Relaxed structures from a DFT study of these cases:
- the added Cu atom (originally bonded to 3 Cu) carrying 1 I and 1 PMe3 on Cu(111) with an adatom
- the added Cu atom (originally bonded to 3 Cu) carrying 1 I on Cu(111) with an adatom
- the etch reaction Cu(s) + HI(g) + PMe3(g) → CuI(PMe3)(g) + 0.5 H2(g) of bulk Cu (Fm-3m)
- the reaction Cu* + HI(g) + PMe3(g) → CuI(PMe3)(g) + 0.5 H2(g) at the added Cu atom (originally bonded to 3 Cu) on Cu(111) with an adatom
- the reaction CuI(PMe3)* → CuI(PMe3)(g) at the added Cu atom (originally bonded to 3 Cu) on Cu(111) with an adatom
- the reaction CuI* + PMe3(g) → CuI(PMe3)* at the added Cu atom (originally bonded to 3 Cu) on Cu(111) with an adatom

They can include metastable forms and reference structures, such as a clean host or a free molecule. Learned potentials proposed many of the starting structures, and made any amorphous part.

A slab (Cu76I), relaxed in r2SCAN+rVV10 with the first 25 atoms held:
77
Lattice="12.5875 0 0 6.2938 10.9011 0 0 0 25" pbc="T T F"
Cu 1.259 0.727 6
Cu 3.776 0.727 6
Cu 6.294 0.727 6
Cu 8.811 0.727 6
Cu 11.329 0.727 6
Cu 2.518 2.907 6
Cu 5.035 2.907 6
Cu 7.553 2.907 6
Cu 10.07 2.907 6
Cu 12.588 2.907 6
Cu 3.776 5.087 6
Cu 6.294 5.087 6
Cu 8.811 5.087 6
Cu 11.329 5.087 6
Cu 13.846 5.087 6
Cu 5.035 7.267 6
Cu 7.553 7.267 6
Cu 10.07 7.267 6
Cu 12.588 7.267 6
Cu 15.105 7.267 6
Cu 6.294 9.448 6
Cu 8.811 9.448 6
Cu 11.329 9.448 6
Cu 13.846 9.448 6
Cu 16.364 9.448 6
Cu 2.52 1.452 8.029
Cu 12.588 1.45 8.028
Cu 3.77 3.632 8.031
Cu 6.286 3.623 8.031
Cu 8.812 3.625 8.032
Cu 11.33 3.633 8.03
Cu 13.845 3.633 8.031
Cu 5.041 5.816 8.039
Cu 7.556 5.821 8.022
Cu 10.068 5.82 8.021
Cu 12.581 5.815 8.042
Cu 15.105 5.815 8.034
Cu 6.297 7.993 8.036
Cu 8.812 7.989 8.036
Cu 11.326 7.989 8.043
Cu 13.846 7.995 8.032
Cu 16.366 7.995 8.033
Cu 7.553 10.174 8.03
Cu 10.072 10.176 8.03
Cu 12.586 10.173 8.036
Cu 15.106 10.177 8.035
Cu 17.624 10.175 8.03
Cu 5.047 1.457 8.059
Cu 7.553 1.462 8.063
Cu 10.056 1.462 8.063
Cu 7.5 4.375 9.997
Cu 10.112 4.371 10.04
Cu 2.519 0 10.063
Cu 1.264 2.176 10.063
Cu 3.767 2.179 10.071
Cu 6.279 2.174 10.136
Cu 8.83 2.173 10.14
Cu 11.351 2.176 10.064
Cu 5.002 4.369 10.055
Cu 12.601 4.359 10.07
Cu 15.099 4.362 10.067
Cu 6.3 6.548 10.089
Cu 11.322 6.538 10.1
Cu 13.845 6.54 10.068
Cu 16.363 6.544 10.069
Cu 8.824 6.56 10.1
Cu 5.04 8.719 10.066
Cu 7.554 8.727 10.067
Cu 10.072 8.729 10.066
Cu 12.587 8.712 10.07
Cu 15.108 8.713 10.067
Cu 6.298 10.899 10.064
Cu 11.327 10.893 10.071
Cu 13.845 10.871 10.063
Cu 16.374 10.886 10.067
Cu 8.731 4.97 11.894
I 7.755 2.702 12.592

A slab (Cu76I), relaxed in r2SCAN+rVV10 with the first 25 atoms held:
77
Lattice="12.5875 0 0 6.2938 10.9011 0 0 0 25" pbc="T T F"
Cu 1.259 0.727 6
Cu 3.776 0.727 6
Cu 6.294 0.727 6
Cu 8.811 0.727 6
Cu 11.329 0.727 6
Cu 2.518 2.907 6
Cu 5.035 2.907 6
Cu 7.553 2.907 6
Cu 10.07 2.907 6
Cu 12.588 2.907 6
Cu 3.776 5.087 6
Cu 6.294 5.087 6
Cu 8.811 5.087 6
Cu 11.329 5.087 6
Cu 13.846 5.087 6
Cu 5.035 7.267 6
Cu 7.553 7.267 6
Cu 10.07 7.267 6
Cu 12.588 7.267 6
Cu 15.105 7.267 6
Cu 6.294 9.448 6
Cu 8.811 9.448 6
Cu 11.329 9.448 6
Cu 13.846 9.448 6
Cu 16.364 9.448 6
Cu 2.518 1.454 8.029
Cu 5.04 1.456 8.039
Cu 7.551 1.456 8.033
Cu 10.061 1.459 8.042
Cu 12.587 1.452 8.037
Cu 3.773 3.632 8.03
Cu 6.295 3.631 8.033
Cu 8.809 3.633 8.017
Cu 11.345 3.63 8.022
Cu 5.037 5.812 8.033
Cu 7.553 5.803 8.041
Cu 10.075 5.829 8.022
Cu 15.106 5.812 8.034
Cu 6.294 7.992 8.033
Cu 8.81 7.994 8.038
Cu 13.845 7.995 8.034
Cu 16.363 7.994 8.032
Cu 7.552 10.174 8.033
Cu 10.072 10.174 8.029
Cu 12.585 10.172 8.03
Cu 15.104 10.177 8.033
Cu 17.621 10.176 8.033
Cu 13.837 3.64 8.06
Cu 12.581 5.81 8.062
Cu 11.33 7.983 8.06
Cu 10.095 4.374 9.963
Cu 2.518 0 10.062
Cu 5.034 0 10.064
Cu 1.265 2.169 10.069
Cu 3.776 2.179 10.064
Cu 6.292 2.179 10.093
Cu 8.79 2.171 10.099
Cu 11.325 2.157 10.066
Cu 7.531 4.347 10.097
Cu 2.529 4.361 10.071
Cu 5.03 4.359 10.062
Cu 12.612 4.352 10.133
Cu 3.783 6.543 10.067
Cu 6.288 6.54 10.069
Cu 8.79 6.548 10.067
Cu 11.334 6.565 10.133
Cu 13.872 6.556 10.063
Cu 5.036 8.721 10.066
Cu 7.547 8.722 10.07
Cu 10.063 8.731 10.069
Cu 12.594 8.731 10.07
Cu 15.11 8.726 10.067
Cu 6.293 10.896 10.069
Cu 13.843 10.898 10.062
Cu 16.36 10.898 10.07
Cu 9.024 3.766 11.915
I 11.238 5.039 12.528

A slab (Cu76I), relaxed in r2SCAN+rVV10 with the first 25 atoms held:
77
Lattice="12.5875 0 0 6.2938 10.9011 0 0 0 25" pbc="T T F"
Cu 1.259 0.727 6
Cu 3.776 0.727 6
Cu 6.294 0.727 6
Cu 8.811 0.727 6
Cu 11.329 0.727 6
Cu 2.518 2.907 6
Cu 5.035 2.907 6
Cu 7.553 2.907 6
Cu 10.07 2.907 6
Cu 12.588 2.907 6
Cu 3.776 5.087 6
Cu 6.294 5.087 6
Cu 8.811 5.087 6
Cu 11.329 5.087 6
Cu 13.846 5.087 6
Cu 5.035 7.267 6
Cu 7.553 7.267 6
Cu 10.07 7.267 6
Cu 12.588 7.267 6
Cu 15.105 7.267 6
Cu 6.294 9.448 6
Cu 8.811 9.448 6
Cu 11.329 9.448 6
Cu 13.846 9.448 6
Cu 16.364 9.448 6
Cu 2.519 1.453 8.028
Cu 5.036 1.453 8.03
Cu 7.551 1.453 8.034
Cu 3.775 3.635 8.031
Cu 6.298 3.638 8.039
Cu 8.803 3.631 8.017
Cu 11.345 3.625 8.024
Cu 5.04 5.814 8.042
Cu 7.55 5.815 8.027
Cu 10.07 5.822 8.018
Cu 15.106 5.815 8.035
Cu 6.296 7.99 8.042
Cu 8.809 7.99 8.038
Cu 11.328 7.995 8.036
Cu 13.844 7.992 8.031
Cu 16.363 7.995 8.032
Cu 7.551 10.176 8.031
Cu 10.071 10.174 8.03
Cu 12.588 10.173 8.031
Cu 15.105 10.178 8.031
Cu 17.622 10.174 8.034
Cu 10.078 1.466 8.063
Cu 12.582 1.458 8.057
Cu 13.84 3.637 8.056
Cu 12.58 5.802 8.063
Cu 10.092 4.344 9.963
Cu 5.036 0 10.065
Cu 7.549 -0.001 10.067
Cu 1.283 2.167 10.068
Cu 3.781 2.179 10.063
Cu 6.287 2.18 10.068
Cu 8.787 2.179 10.072
Cu 11.337 2.159 10.131
Cu 2.529 4.365 10.071
Cu 5.029 4.361 10.068
Cu 7.53 4.373 10.098
Cu 12.611 4.364 10.136
Cu 3.777 6.544 10.069
Cu 6.295 6.541 10.094
Cu 8.79 6.558 10.092
Cu 11.315 6.562 10.073
Cu 13.853 6.551 10.07
Cu 7.549 8.728 10.068
Cu 10.067 8.727 10.069
Cu 12.586 8.723 10.068
Cu 15.103 8.722 10.064
Cu 17.62 8.72 10.069
Cu 6.295 10.89 10.07
Cu 8.815 10.899 10.063
Cu 16.359 10.892 10.07
Cu 9.028 4.978 11.909
I 11.249 3.709 12.525

A slab (Cu76I), relaxed in r2SCAN+rVV10 with the first 25 atoms held:
77
Lattice="12.5875 0 0 6.2938 10.9011 0 0 0 25" pbc="T T F"
Cu 1.259 0.727 6
Cu 3.776 0.727 6
Cu 6.294 0.727 6
Cu 8.811 0.727 6
Cu 11.329 0.727 6
Cu 2.518 2.907 6
Cu 5.035 2.907 6
Cu 7.553 2.907 6
Cu 10.07 2.907 6
Cu 12.588 2.907 6
Cu 3.776 5.087 6
Cu 6.294 5.087 6
Cu 8.811 5.087 6
Cu 11.329 5.087 6
Cu 13.846 5.087 6
Cu 5.035 7.267 6
Cu 7.553 7.267 6
Cu 10.07 7.267 6
Cu 12.588 7.267 6
Cu 15.105 7.267 6
Cu 6.294 9.448 6
Cu 8.811 9.448 6
Cu 11.329 9.448 6
Cu 13.846 9.448 6
Cu 16.364 9.448 6
Cu 2.515 1.452 8.029
Cu 5.035 1.45 8.028
Cu 3.777 3.633 8.032
Cu 6.292 3.633 8.03
Cu 8.81 3.625 8.032
Cu 11.336 3.623 8.032
Cu 13.852 3.632 8.031
Cu 5.042 5.815 8.042
Cu 7.554 5.82 8.022
Cu 10.066 5.821 8.023
Cu 12.582 5.816 8.04
Cu 15.105 5.815 8.034
Cu 6.297 7.989 8.043
Cu 8.811 7.989 8.037
Cu 11.325 7.993 8.036
Cu 13.845 7.995 8.033
Cu 16.364 7.995 8.032
Cu 7.55 10.176 8.03
Cu 10.069 10.174 8.03
Cu 12.586 10.175 8.031
Cu 15.104 10.177 8.035
Cu 17.624 10.173 8.036
Cu 7.566 1.462 8.063
Cu 10.07 1.461 8.064
Cu 12.575 1.457 8.06
Cu 7.51 4.371 10.04
Cu 10.123 4.375 9.997
Cu 2.517 0 10.064
Cu 1.268 2.178 10.072
Cu 3.771 2.176 10.064
Cu 6.272 2.176 10.065
Cu 8.793 2.172 10.141
Cu 11.343 2.174 10.14
Cu 2.524 4.362 10.068
Cu 5.021 4.359 10.07
Cu 12.621 4.368 10.056
Cu 3.777 6.54 10.069
Cu 6.301 6.538 10.101
Cu 11.322 6.548 10.089
Cu 13.847 6.544 10.07
Cu 8.799 6.56 10.102
Cu 5.036 8.712 10.071
Cu 7.55 8.729 10.067
Cu 10.068 8.727 10.067
Cu 12.582 8.718 10.067
Cu 15.103 8.712 10.068
Cu 6.296 10.893 10.072
Cu 11.325 10.899 10.065
Cu 13.836 10.886 10.068
Cu 16.364 10.871 10.063
Cu 8.89 4.966 11.894
I 9.869 2.7 12.596

A slab (C3Cu76H9IP), relaxed in r2SCAN+rVV10 with the first 25 atoms held:
90
Lattice="12.5875 0 0 6.2938 10.9011 0 0 0 25" pbc="T T F"
Cu 1.259 0.727 6
Cu 3.776 0.727 6
Cu 6.294 0.727 6
Cu 8.811 0.727 6
Cu 11.329 0.727 6
Cu 2.518 2.907 6
Cu 5.035 2.907 6
Cu 7.553 2.907 6
Cu 10.07 2.907 6
Cu 12.588 2.907 6
Cu 3.776 5.087 6
Cu 6.294 5.087 6
Cu 8.811 5.087 6
Cu 11.329 5.087 6
Cu 13.846 5.087 6
Cu 5.035 7.267 6
Cu 7.553 7.267 6
Cu 10.07 7.267 6
Cu 12.588 7.267 6
Cu 15.105 7.267 6
Cu 6.294 9.448 6
Cu 8.811 9.448 6
Cu 11.329 9.448 6
Cu 13.846 9.448 6
Cu 16.364 9.448 6
Cu 2.517 1.453 8.029
Cu 12.585 1.452 8.03
Cu 3.773 3.631 8.032
Cu 6.294 3.626 8.043
Cu 8.809 3.624 8.04
Cu 11.328 3.633 8.033
Cu 13.846 3.633 8.033
Cu 5.042 5.815 8.04
Cu 7.552 5.809 8.036
Cu 10.07 5.817 8.022
Cu 12.586 5.812 8.034
Cu 15.108 5.814 8.033
Cu 6.297 7.991 8.035
Cu 8.809 7.993 8.026
Cu 11.328 7.994 8.034
Cu 13.847 7.995 8.032
Cu 16.365 7.994 8.034
Cu 7.551 10.175 8.029
Cu 10.069 10.18 8.025
Cu 12.586 10.176 8.036
Cu 15.107 10.176 8.036
Cu 17.624 10.174 8.03
Cu 5.046 1.459 8.058
Cu 7.552 1.461 8.062
Cu 10.058 1.46 8.062
Cu 2.515 0 10.066
Cu 1.258 2.178 10.068
Cu 3.759 2.178 10.07
Cu 6.267 2.162 10.126
Cu 8.834 2.167 10.134
Cu 11.344 2.18 10.07
Cu 5.003 4.371 10.056
Cu 7.531 4.375 10.053
Cu 10.094 4.375 10.059
Cu 12.594 4.361 10.068
Cu 15.098 4.362 10.072
Cu 3.777 6.543 10.073
Cu 6.304 6.545 10.094
Cu 11.331 6.543 10.073
Cu 13.848 6.539 10.067
Cu 8.821 6.57 10.07
Cu 5.041 8.717 10.067
Cu 7.552 8.73 10.064
Cu 10.072 8.731 10.053
Cu 12.587 8.712 10.074
Cu 15.109 8.712 10.071
Cu 6.295 10.9 10.067
Cu 11.321 10.887 10.07
Cu 13.847 10.867 10.062
Cu 16.374 10.885 10.07
Cu 8.722 5.121 12.003
I 7.543 2.795 12.503
H 11.775 6.677 12.899
H 9.556 8.482 12.862
P 9.553 6.226 13.705
H 11.722 5.161 13.8
C 11.369 6.193 13.79
C 9.162 8.001 13.76
H 8.081 8.144 13.768
H 9.602 8.468 14.645
H 11.726 6.714 14.681
C 9.036 5.625 15.347
H 9.308 4.574 15.449
H 7.951 5.705 15.435
H 9.507 6.202 16.145

A slab (C3Cu76H9IP), relaxed in r2SCAN+rVV10 with the first 25 atoms held:
90
Lattice="12.5875 0 0 6.2938 10.9011 0 0 0 25" pbc="T T F"
Cu 1.259 0.727 6
Cu 3.776 0.727 6
Cu 6.294 0.727 6
Cu 8.811 0.727 6
Cu 11.329 0.727 6
Cu 2.518 2.907 6
Cu 5.035 2.907 6
Cu 7.553 2.907 6
Cu 10.07 2.907 6
Cu 12.588 2.907 6
Cu 3.776 5.087 6
Cu 6.294 5.087 6
Cu 8.811 5.087 6
Cu 11.329 5.087 6
Cu 13.846 5.087 6
Cu 5.035 7.267 6
Cu 7.553 7.267 6
Cu 10.07 7.267 6
Cu 12.588 7.267 6
Cu 15.105 7.267 6
Cu 6.294 9.448 6
Cu 8.811 9.448 6
Cu 11.329 9.448 6
Cu 13.846 9.448 6
Cu 16.364 9.448 6
Cu 2.517 1.455 8.029
Cu 5.035 1.454 8.031
Cu 7.551 1.454 8.024
Cu 10.067 1.454 8.033
Cu 12.586 1.455 8.039
Cu 3.775 3.632 8.029
Cu 6.297 3.633 8.031
Cu 8.817 3.637 8.034
Cu 11.337 3.637 8.039
Cu 5.036 5.813 8.034
Cu 7.553 5.808 8.038
Cu 10.077 5.82 8.037
Cu 15.106 5.812 8.035
Cu 6.295 7.992 8.034
Cu 8.812 7.993 8.038
Cu 13.844 7.995 8.035
Cu 16.363 7.993 8.034
Cu 7.552 10.174 8.034
Cu 10.07 10.175 8.029
Cu 12.583 10.173 8.027
Cu 15.104 10.174 8.032
Cu 17.623 10.174 8.032
Cu 13.837 3.64 8.058
Cu 12.582 5.811 8.059
Cu 11.329 7.983 8.057
Cu 10.066 4.366 10.035
Cu 2.517 0.001 10.066
Cu 5.034 0.002 10.067
Cu 1.264 2.17 10.071
Cu 3.778 2.179 10.066
Cu 6.288 2.175 10.071
Cu 8.795 2.158 10.068
Cu 11.32 2.154 10.072
Cu 2.533 4.36 10.071
Cu 5.036 4.358 10.061
Cu 7.544 4.352 10.093
Cu 12.616 4.353 10.122
Cu 3.785 6.542 10.073
Cu 6.29 6.538 10.073
Cu 8.785 6.554 10.069
Cu 11.338 6.573 10.121
Cu 13.876 6.557 10.063
Cu 5.036 8.72 10.069
Cu 7.547 8.724 10.073
Cu 10.064 8.735 10.07
Cu 12.596 8.735 10.072
Cu 15.111 8.725 10.072
Cu 6.292 10.896 10.072
Cu 13.841 10.896 10.056
Cu 16.362 10.893 10.068
Cu 8.981 3.617 12.018
I 11.224 5.054 12.469
H 5.823 2.225 12.836
H 8.058 0.373 12.922
P 8.022 2.643 13.724
C 6.205 2.7 13.743
H 5.868 3.737 13.744
C 8.393 0.866 13.838
H 9.47 0.72 13.923
H 5.808 2.182 14.619
H 7.891 0.416 14.698
C 8.485 3.281 15.369
H 8.209 4.333 15.44
H 9.565 3.204 15.495
H 7.986 2.723 16.165

A slab (C3Cu76H9IP), relaxed in r2SCAN+rVV10 with the first 25 atoms held:
90
Lattice="12.5875 0 0 6.2938 10.9011 0 0 0 25" pbc="T T F"
Cu 1.259 0.727 6
Cu 3.776 0.727 6
Cu 6.294 0.727 6
Cu 8.811 0.727 6
Cu 11.329 0.727 6
Cu 2.518 2.907 6
Cu 5.035 2.907 6
Cu 7.553 2.907 6
Cu 10.07 2.907 6
Cu 12.588 2.907 6
Cu 3.776 5.087 6
Cu 6.294 5.087 6
Cu 8.811 5.087 6
Cu 11.329 5.087 6
Cu 13.846 5.087 6
Cu 5.035 7.267 6
Cu 7.553 7.267 6
Cu 10.07 7.267 6
Cu 12.588 7.267 6
Cu 15.105 7.267 6
Cu 6.294 9.448 6
Cu 8.811 9.448 6
Cu 11.329 9.448 6
Cu 13.846 9.448 6
Cu 16.364 9.448 6
Cu 2.518 1.454 8.032
Cu 5.04 1.456 8.037
Cu 7.555 1.451 8.038
Cu 10.074 1.45 8.049
Cu 3.773 3.632 8.032
Cu 6.293 3.636 8.031
Cu 8.813 3.629 8.032
Cu 13.846 3.635 8.034
Cu 5.034 5.815 8.03
Cu 7.553 5.813 8.025
Cu 10.071 5.814 8.026
Cu 12.585 5.813 8.031
Cu 15.104 5.815 8.035
Cu 6.294 8 8.026
Cu 8.813 7.993 8.032
Cu 11.328 7.994 8.03
Cu 13.846 7.996 8.033
Cu 16.364 7.994 8.035
Cu 7.554 10.177 8.03
Cu 10.071 10.175 8.031
Cu 12.584 10.171 8.029
Cu 12.578 1.458 8.056
Cu 11.325 3.621 8.056
Cu 15.115 10.183 8.057
Cu 17.617 10.182 8.053
Cu 2.525 0 10.068
Cu 5.033 0.001 10.069
Cu 1.278 2.187 10.069
Cu 3.781 2.184 10.07
Cu 6.29 2.191 10.091
Cu 8.788 2.175 10.055
Cu 11.353 2.192 10.133
Cu 2.519 4.363 10.072
Cu 5.026 4.366 10.062
Cu 7.53 4.385 10.07
Cu 10.064 4.386 10.066
Cu 12.597 4.373 10.069
Cu 3.774 6.539 10.071
Cu 6.286 6.55 10.052
Cu 8.811 6.546 10.071
Cu 11.328 6.544 10.065
Cu 13.845 6.541 10.07
Cu 5.038 8.707 10.07
Cu 7.556 8.719 10.065
Cu 10.071 8.721 10.069
Cu 12.582 8.717 10.069
Cu 15.101 8.706 10.072
Cu 6.32 10.887 10.065
Cu 13.822 10.886 10.059
Cu 16.367 10.874 10.124
Cu 8.723 3.584 12.015
I 10.169 1.422 12.504
H 7.999 6.987 12.763
H 5.727 5.251 12.875
P 7.94 4.765 13.687
C 8.39 6.527 13.674
H 9.475 6.635 13.663
H 5.739 3.775 13.843
C 6.124 4.794 13.785
H 7.976 7.041 14.545
H 5.789 5.365 14.654
C 8.449 4.212 15.349
H 9.536 4.261 15.427
H 8.145 3.175 15.496
H 8.003 4.835 16.127

A slab (C3Cu76H9IP), relaxed in r2SCAN+rVV10 with the first 25 atoms held:
90
Lattice="12.5875 0 0 6.2938 10.9011 0 0 0 25" pbc="T T F"
Cu 1.259 0.727 6
Cu 3.776 0.727 6
Cu 6.294 0.727 6
Cu 8.811 0.727 6
Cu 11.329 0.727 6
Cu 2.518 2.907 6
Cu 5.035 2.907 6
Cu 7.553 2.907 6
Cu 10.07 2.907 6
Cu 12.588 2.907 6
Cu 3.776 5.087 6
Cu 6.294 5.087 6
Cu 8.811 5.087 6
Cu 11.329 5.087 6
Cu 13.846 5.087 6
Cu 5.035 7.267 6
Cu 7.553 7.267 6
Cu 10.07 7.267 6
Cu 12.588 7.267 6
Cu 15.105 7.267 6
Cu 6.294 9.448 6
Cu 8.811 9.448 6
Cu 11.329 9.448 6
Cu 13.846 9.448 6
Cu 16.364 9.448 6
Cu 10.077 1.449 8.043
Cu 2.514 1.451 8.029
Cu 5.038 1.454 8.031
Cu 7.556 1.451 8.031
Cu 3.776 3.632 8.033
Cu 6.291 3.636 8.024
Cu 8.815 3.633 8.031
Cu 13.846 3.634 8.035
Cu 5.037 5.815 8.033
Cu 7.554 5.811 8.032
Cu 10.07 5.815 8.034
Cu 12.586 5.812 8.032
Cu 15.104 5.815 8.033
Cu 6.294 7.997 8.029
Cu 8.813 7.993 8.031
Cu 11.329 7.994 8.032
Cu 13.847 7.997 8.033
Cu 16.363 7.994 8.034
Cu 7.554 10.173 8.03
Cu 10.071 10.173 8.03
Cu 12.587 10.174 8.035
Cu 12.58 1.455 8.054
Cu 11.323 3.622 8.061
Cu 15.113 10.186 8.061
Cu 17.617 10.18 8.054
Cu 8.813 2.181 10.032
Cu 1.274 2.185 10.071
Cu 3.77 2.18 10.059
Cu 6.27 2.185 10.075
Cu 11.359 2.186 10.123
Cu 2.519 4.363 10.072
Cu 5.028 4.363 10.065
Cu 7.538 4.374 10.08
Cu 10.059 4.386 10.075
Cu 12.596 4.371 10.072
Cu 3.774 6.538 10.07
Cu 6.291 6.545 10.06
Cu 8.808 6.547 10.07
Cu 11.328 6.544 10.07
Cu 13.846 6.541 10.069
Cu 5.038 8.706 10.071
Cu 7.556 8.717 10.068
Cu 10.071 8.72 10.069
Cu 12.584 8.72 10.07
Cu 15.101 8.709 10.072
Cu 6.32 10.886 10.066
Cu 8.816 10.9 10.068
Cu 11.321 10.9 10.069
Cu 13.819 10.899 10.075
Cu 16.374 10.873 10.124
Cu 7.659 2.822 12.01
I 9.981 1.51 12.469
H 5.344 5.369 12.824
H 4.266 2.713 12.899
P 6.42 3.408 13.714
C 5.922 5.156 13.728
H 6.807 5.795 13.714
C 4.837 2.518 13.81
H 5.018 1.444 13.869
H 5.316 5.383 14.608
H 4.259 2.843 14.678
C 7.154 3.161 15.365
H 8.071 3.745 15.443
H 7.409 2.109 15.494
H 6.462 3.466 16.153
